Relaxed structures: C2/m Ga2O3(100) on I-42d CdSnP2(100)

4 cells of Ga2O3(100) on 1 of CdSnP2(100), with [001] along [010]; the film is strained by +1.8% and −4.9% in the plane and +1.7% along its normal. The learned potential PET-MAD placed the film on the substrate, for up to three pairs of terminations. DFT then relaxed up to 6 Å on each side of the interface, with the rest of the substrate held and the rest of the film rigid, and the same atoms of each slab alone.

The interface (16 Cd, 64 Ga, 96 O, 32 P and 16 Sn atoms), relaxed in r2SCAN+rVV10:
224
Lattice="5.9115 0 0 0 11.5636 0 0 0 61.44" pbc="T T F"
P 3.879 8.161 6.963
P 2.323 9.686 7.041
Sn 3.438 0.091 8.423
Sn 0.063 8.886 8.432
Cd 3.311 6.327 8.642
Cd 5.4 2.183 8.836
P 1.642 1.321 9.831
P 4.406 4.334 9.86
P 1.308 7.211 9.889
P 4.55 10.14 10.098
Sn 2.901 2.884 11.358
Sn 5.895 5.75 11.395
Cd 2.915 8.645 11.37
Cd 0.101 0.061 11.467
P 1.478 4.336 12.823
P 4.387 1.445 12.869
P 4.48 7.227 12.869
P 1.478 10.118 12.916
Sn 2.956 0 14.347
Cd 0 2.891 14.347
Cd 2.956 5.782 14.347
Sn 0 8.673 14.347
P 1.524 1.445 15.825
P 1.431 7.227 15.825
P 4.434 10.118 15.779
P 4.434 4.336 15.872
Cd 0 0 17.303
Sn 2.956 2.891 17.303
Sn 0 5.782 17.303
Cd 2.956 8.673 17.303
P 1.478 4.336 18.735
P 4.387 1.445 18.781
P 4.48 7.227 18.781
P 1.478 10.118 18.827
Sn 2.956 0 20.259
Cd 0 2.891 20.259
Cd 2.956 5.782 20.259
Sn 0 8.673 20.259
P 1.524 1.445 21.737
P 1.431 7.227 21.737
P 4.434 10.118 21.69
P 4.434 4.336 21.783
Cd 0 0 23.215
Sn 2.956 2.891 23.215
Sn 0 5.782 23.215
Cd 2.956 8.673 23.215
P 1.478 4.336 24.646
P 4.387 1.445 24.692
P 4.48 7.227 24.692
P 1.478 10.118 24.739
Cd 2.827 5.851 26.138
Cd 0.059 2.882 26.181
Sn 0.036 8.667 26.2
Sn 2.965 11.531 26.161
P 4.286 4.282 27.439
P 1.739 1.525 27.641
P 4.37 10.038 27.713
P 1.288 7.151 27.765
Cd 5.799 0.263 28.695
Sn 5.282 5.941 29.029
Cd 3.326 8.015 29.006
Sn 3.2 2.935 29.314
P 0.874 4.065 29.997
P 5.775 2.218 30.491
O 5.31 2.602 32.102
O 2.473 8.541 32.196
O 2.477 11.358 32.209
Ga 1.172 1.203 32.343
Ga 1.217 4.335 32.324
O 2.512 5.747 32.277
O 5.785 8.533 32.265
O 5.755 11.323 32.251
O 2.271 2.738 32.406
O 5.77 5.739 32.352
Ga 1.174 7.129 32.586
Ga 1.169 9.948 32.56
Ga 4.119 8.526 33.128
Ga 4.113 11.399 33.132
Ga 4.131 5.661 33.185
Ga 3.862 2.729 33.255
O 1.067 1.272 34.312
O 4.02 1.25 34.287
O 1.093 4.207 34.309
O 4.055 4.202 34.283
O 4.075 7.115 34.289
O 4.073 9.96 34.259
O 1.166 9.958 34.442
O 1.176 7.108 34.463
Ga 1.084 2.742 35.39
Ga 1.098 5.605 35.477
Ga 1.093 11.445 35.485
Ga 1.099 8.536 35.572
Ga 4.131 1.293 36.22
Ga 4.134 4.184 36.224
Ga 4.137 7.079 36.22
Ga 4.131 9.973 36.209
O 5.394 2.739 36.31
O 5.391 5.628 36.343
O 5.388 11.415 36.35
O 2.702 2.738 36.372
O 2.723 5.624 36.407
O 2.74 8.529 36.433
O 5.383 8.531 36.385
O 2.716 11.419 36.409
O 3.933 1.283 38.246
O 3.933 4.174 38.246
O 3.933 7.064 38.246
O 3.933 9.955 38.246
O 1.246 1.307 38.333
O 1.246 4.197 38.333
O 1.246 7.088 38.333
O 1.246 9.979 38.333
Ga 2.509 2.751 38.434
Ga 2.509 5.642 38.434
Ga 2.509 8.533 38.434
Ga 2.509 11.424 38.434
Ga 5.539 1.291 39.213
Ga 5.539 4.182 39.213
Ga 5.539 7.073 39.213
Ga 5.539 9.964 39.213
O 5.493 2.736 40.322
O 5.493 5.627 40.322
O 5.493 8.518 40.322
O 5.493 11.409 40.322
O 2.636 2.744 40.37
O 2.636 5.635 40.37
O 2.636 8.526 40.37
O 2.636 11.417 40.37
Ga 2.591 1.299 41.479
Ga 2.591 4.19 41.479
Ga 2.591 7.08 41.479
Ga 2.591 9.971 41.479
Ga 5.622 2.729 42.257
Ga 5.622 5.62 42.257
Ga 5.622 8.511 42.257
Ga 5.622 11.402 42.257
O 0.973 1.283 42.361
O 4.199 1.306 42.443
O 0.973 4.174 42.361
O 4.199 4.197 42.443
O 0.973 7.065 42.361
O 4.199 7.088 42.443
O 0.973 9.956 42.361
O 4.199 9.979 42.443
O 5.417 2.728 44.288
O 5.417 5.619 44.288
O 5.417 8.51 44.288
O 5.417 11.401 44.288
O 2.729 2.752 44.374
O 2.729 5.643 44.374
O 2.729 8.534 44.374
O 2.729 11.425 44.374
Ga 3.993 1.306 44.476
Ga 3.993 4.197 44.476
Ga 3.993 7.088 44.476
Ga 3.993 9.979 44.476
Ga 1.111 2.736 45.255
Ga 1.111 5.627 45.255
Ga 1.111 8.518 45.255
Ga 1.111 11.409 45.255
O 1.066 1.291 46.364
O 4.12 1.299 46.412
O 1.066 4.182 46.364
O 4.12 4.19 46.412
O 1.066 7.073 46.364
O 4.12 7.081 46.412
O 1.066 9.964 46.364
O 4.12 9.972 46.412
Ga 4.075 2.744 47.521
Ga 4.075 5.635 47.521
Ga 4.075 8.526 47.521
Ga 4.075 11.417 47.521
Ga 1.194 1.284 48.299
Ga 1.194 4.175 48.299
Ga 1.194 7.066 48.299
Ga 1.194 9.956 48.299
O 2.457 2.728 48.403
O 2.457 5.619 48.403
O 2.457 8.51 48.403
O 2.457 11.401 48.403
O 5.682 2.751 48.485
O 5.682 5.642 48.485
O 5.682 8.533 48.485
O 5.682 11.424 48.485
O 0.989 1.296 50.322
O 0.989 4.187 50.322
O 0.989 7.078 50.322
O 0.989 9.969 50.322
O 4.251 1.298 50.383
O 4.251 4.189 50.383
O 4.251 7.08 50.383
O 4.251 9.97 50.383
Ga 5.499 2.743 50.546
Ga 5.499 5.634 50.546
Ga 5.499 8.524 50.546
Ga 5.499 11.415 50.546
Ga 2.623 1.298 51.212
Ga 2.623 4.189 51.212
Ga 2.623 7.08 51.212
Ga 2.623 9.97 51.212
O 2.583 2.743 52.302
O 2.583 5.634 52.302
O 2.583 8.525 52.302
O 2.583 11.416 52.302
O 5.59 2.745 52.498
O 5.59 5.636 52.498
O 5.59 8.527 52.498
O 5.59 11.418 52.498
Ga 5.581 1.3 53.627
Ga 5.581 4.191 53.627
Ga 5.581 7.081 53.627
Ga 5.581 9.972 53.627
Ga 2.618 2.744 54.197
Ga 2.618 5.635 54.197
Ga 2.618 8.526 54.197
Ga 2.618 11.417 54.197
O 1.334 1.3 54.497
O 3.906 1.299 54.477
O 1.334 4.191 54.497
O 3.906 4.19 54.477
O 1.334 7.082 54.497
O 3.906 7.081 54.477
O 1.334 9.973 54.497
O 3.906 9.972 54.477

The strained slab of C2/m Ga2O3(100) alone (64 Ga and 96 O atoms), relaxed in r2SCAN+rVV10:
160
Lattice="5.9115 0 0 0 11.5636 0 0 0 35.84" pbc="T T F"
O 2.325 2.634 6.804
O 5.664 2.634 6.824
O 2.325 5.525 6.804
O 5.664 5.525 6.824
O 2.325 8.416 6.804
O 5.664 8.416 6.824
O 2.325 11.307 6.804
O 5.664 11.307 6.824
Ga 1.041 1.189 7.093
Ga 1.041 4.08 7.093
Ga 1.041 6.971 7.093
Ga 1.041 9.862 7.093
Ga 3.989 2.635 7.67
Ga 3.989 5.526 7.67
Ga 3.989 8.416 7.67
Ga 3.989 11.307 7.67
O 3.979 1.189 8.797
O 3.979 4.08 8.797
O 3.979 6.971 8.797
O 3.979 9.862 8.797
O 1.072 1.188 8.987
O 1.072 4.079 8.987
O 1.072 6.97 8.987
O 1.072 9.861 8.987
Ga 1.034 2.634 10.076
Ga 1.034 5.524 10.076
Ga 1.034 8.415 10.076
Ga 1.034 11.306 10.076
Ga 4.07 1.189 10.749
Ga 4.07 4.08 10.749
Ga 4.07 6.971 10.749
Ga 4.07 9.862 10.749
O 5.317 2.635 10.903
O 5.317 5.525 10.903
O 5.318 8.416 10.903
O 5.318 11.307 10.903
O 2.67 2.636 10.964
O 2.67 5.527 10.964
O 2.67 8.418 10.964
O 2.67 11.309 10.964
O 3.886 1.18 12.801
O 3.886 4.071 12.801
O 3.886 6.962 12.801
O 3.886 9.853 12.801
O 1.199 1.204 12.887
O 1.199 4.095 12.887
O 1.199 6.986 12.887
O 1.199 9.877 12.887
Ga 2.462 2.649 12.988
Ga 2.462 5.54 12.988
Ga 2.462 8.43 12.988
Ga 2.462 11.321 12.988
Ga 5.492 1.188 13.767
Ga 5.492 4.079 13.767
Ga 5.492 6.97 13.767
Ga 5.492 9.861 13.767
O 2.589 2.642 14.924
O 5.447 2.634 14.876
O 2.589 5.533 14.924
O 5.447 5.525 14.876
O 2.589 8.424 14.924
O 5.447 8.416 14.876
O 2.589 11.314 14.924
O 5.447 11.306 14.876
Ga 2.545 1.196 16.033
Ga 2.545 4.087 16.033
Ga 2.545 6.978 16.033
Ga 2.545 9.869 16.033
Ga 5.575 2.627 16.811
Ga 5.575 5.517 16.811
Ga 5.575 8.408 16.811
Ga 5.575 11.299 16.811
O 0.927 1.18 16.915
O 0.927 4.071 16.915
O 0.927 6.962 16.915
O 0.927 9.853 16.915
O 4.152 1.203 16.998
O 4.152 4.094 16.998
O 4.152 6.985 16.998
O 4.152 9.876 16.998
O 5.37 2.626 18.843
O 5.37 5.516 18.843
O 5.37 8.407 18.843
O 5.37 11.298 18.843
O 2.683 2.649 18.929
O 2.683 5.54 18.929
O 2.683 8.431 18.929
O 2.683 11.322 18.929
Ga 3.946 1.203 19.03
Ga 3.946 4.094 19.03
Ga 3.946 6.985 19.03
Ga 3.946 9.876 19.03
Ga 1.065 2.634 19.809
Ga 1.065 5.525 19.809
Ga 1.065 8.416 19.809
Ga 1.065 11.306 19.809
O 1.019 1.188 20.918
O 1.019 4.079 20.918
O 1.019 6.97 20.918
O 1.019 9.861 20.918
O 4.073 1.196 20.966
O 4.073 4.087 20.966
O 4.073 6.978 20.966
O 4.073 9.869 20.966
Ga 4.028 2.641 22.075
Ga 4.028 5.532 22.075
Ga 4.028 8.423 22.075
Ga 4.028 11.314 22.075
Ga 1.147 1.181 22.853
Ga 1.147 4.072 22.853
Ga 1.147 6.963 22.853
Ga 1.147 9.854 22.853
O 2.411 2.626 22.957
O 5.636 2.649 23.039
O 2.411 5.517 22.957
O 5.636 5.54 23.039
O 2.411 8.407 22.957
O 5.636 8.43 23.039
O 2.411 11.298 22.957
O 5.636 11.321 23.039
O 0.943 1.193 24.876
O 4.205 1.195 24.938
O 0.943 4.084 24.876
O 4.205 4.086 24.938
O 0.943 6.975 24.876
O 4.205 6.977 24.938
O 0.943 9.866 24.876
O 4.205 9.868 24.938
Ga 5.453 2.64 25.1
Ga 5.453 5.531 25.1
Ga 5.453 8.422 25.1
Ga 5.453 11.313 25.1
Ga 2.576 1.195 25.767
Ga 2.576 4.086 25.767
Ga 2.576 6.977 25.767
Ga 2.576 9.868 25.767
O 2.537 2.641 26.857
O 2.537 5.532 26.857
O 2.537 8.422 26.857
O 2.537 11.313 26.857
O 5.543 2.643 27.052
O 5.543 5.534 27.052
O 5.543 8.424 27.052
O 5.543 11.315 27.052
Ga 5.535 1.197 28.182
Ga 5.535 4.088 28.182
Ga 5.535 6.979 28.182
Ga 5.535 9.87 28.182
Ga 2.571 2.642 28.751
Ga 2.571 5.533 28.751
Ga 2.571 8.423 28.751
Ga 2.571 11.314 28.751
O 3.86 1.196 29.031
O 3.86 4.087 29.031
O 3.86 6.978 29.031
O 3.86 9.869 29.031
O 1.288 1.197 29.051
O 1.288 4.088 29.051
O 1.288 6.979 29.051
O 1.288 9.87 29.051
